Monoclinic TlAg2AuS2 from first principles

TlAg2AuS2 was modelled from RbAg2AuS2 (C2/m; itself a constructed crystal) by rearranging the Ag and Au atoms into a pattern of space group C2/c, then replacing Rb by Tl.

How was it computed?
r2SCAN: meta-GGA DFT (VASP), gave the structure
HSE06: hybrid DFT (VASP), at the r2SCAN geometry
PBEsol: plane-wave DFT (VASP), relaxed for itself

Computing times, on virtual CPUs of a shared Intel Xeon server
Method | k-points | One run
r2SCAN (VASP) | 5×5×3 | not given
r2SCAN (GPAW) | 5×5×3 | 8.7 min on 8 CPUs
PBEsol (VASP) | 5×5×3 | not given
MS-B86bl (VASP) | 5×5×3 | not given
r2SCANh (VASP) | 3×3×1 | not given
HSE06 (VASP) | 3×3×1 | not given
One run is the wall time to compute the 12-atom cell from scratch, at fixed geometry with those k-points, plus any analysis of its bands, orbitals and charges, which differs between methods.

Spin-orbit coupling is left out of the properties listed below, though the crystal holds Tl. The formation energy's elemental references include the S8 molecule.

What does the calculation predict?
Property | Method and value
Band gap (eV) | r2SCAN gives 1.11, HSE06 gives 1.62, PBEsol gives 0.71
Formation energy (eV/atom) | r2SCAN gives −0.207, PBEsol gives −0.103
Volume per atom (Å³) | r2SCAN gives 25.86, PBEsol gives 24.12
Harmonic-mean electron mass (m_e) | r2SCAN gives 0.364, PBEsol gives 0.267

In r2SCAN the gap is indirect; the valence edge is mainly S p, Ag d and Au d. The machine-learned potential MACE-MPA-0 has no result, as it relaxes the crystal to another structure.

Where are the atoms?
The crystal is monoclinic (C2/c). Its primitive cell in fractional coordinates:
a, b, c = 5.847, 5.847, 10.304 Å; α, β, γ = 91.02°, 88.98°, 118.25°
S 0.6592 0.3161 0.9106
S 0.6757 0.3326 0.4106
S 0.3353 0.673 0.5894
S 0.3188 0.6565 0.0894
Tl 0.0257 0.023 0
Tl 0.9688 0.9661 0.5
Ag 0.4973 0.4945 0.75
Ag 0.4973 0.4945 0.25
Ag 0.9973 0.4945 0.75
Ag 0.4973 0.9945 0.25
Au 0.9973 0.4945 0.25
Au 0.4973 0.9945 0.75